Tetragonal Cs2ScI5 from first principles

This crystal was modelled from Cs2ScCl5 (P4/mmm; itself a constructed crystal) by replacing Cl by I.

How was it computed?
The geometry is from HSE06 (VASP, 450 eV cutoff) under symmetry constraints. Values from r2SCAN (VASP) and the machine-learned potential PET-OMAD-S follow a separate relaxation.

Computing times, on virtual CPUs of a shared AMD EPYC server
Method | k-points | One run
HSE06 (VASP) | 2×2×3 | not given
r2SCAN (VASP) | 4×4×5 | not given
rSCAN (GPAW) | 4×4×5 | 4.3 min on 4 CPUs
MS0 (VASP) | 4×4×5 | not given
HSE12s (VASP) | 2×2×3 | not given
PET-OMAD-S | n/a | under 1 s on 1 CPU
One run is the wall time to compute the 8-atom cell from scratch, at fixed geometry with those k-points, plus any analysis of its bands, orbitals and charges, which differs between methods. Semilocal runs correct the energies, forces and stresses of HSE06 (VASP) and HSE12s (VASP) for a coarse k-mesh, and a single run's time leaves them out.

A machine-learned potential finds that this structure, once disturbed, distorts and gains at least 5 meV per atom. Spin-orbit coupling is left out of the properties listed below, though the crystal holds I. The formation energy's elemental references include the I2 molecule. The HSE06 k-mesh is coarse, which can put its gap about 0.05 eV off.

What does the calculation predict?
Property | Method and value
Band gap (eV) | HSE06 gives 3.07, r2SCAN gives 2.21
Formation energy (eV/atom) | HSE06 gives −1.658, r2SCAN gives −1.778, PET-OMAD-S gives −1.563
Volume per atom (Å³) | HSE06 gives 51.76, r2SCAN gives 50.86, PET-OMAD-S gives 47.31
Bulk modulus (GPa) | HSE06 gives 8, r2SCAN gives 9, PET-OMAD-S gives 9

In HSE06 the gap is indirect; the conduction edge is mainly Sc d. BLYP in the program Quantum ESPRESSO disagrees on the volume per atom, giving 58.59 Å³.

What is known of its stability?
At 0 K, PBEsol in the program VASP finds no imaginary vibration at the zone centre, though PET-OMAD-S finds a vibration that is very soft or unstable.

Where are the atoms?
The crystal is tetragonal (P4/mmm). Its primitive cell in fractional coordinates:
a, b, c = 8.464, 8.464, 5.78 Å; α, β, γ = 90°, 90°, 90°
I 0 0 0.5
I 0.2399 0.2399 0
I 0.7601 0.7601 0
I 0.7601 0.2399 0
I 0.2399 0.7601 0
Sc 0 0 0
Cs 0 0.5 0.5
Cs 0.5 0 0.5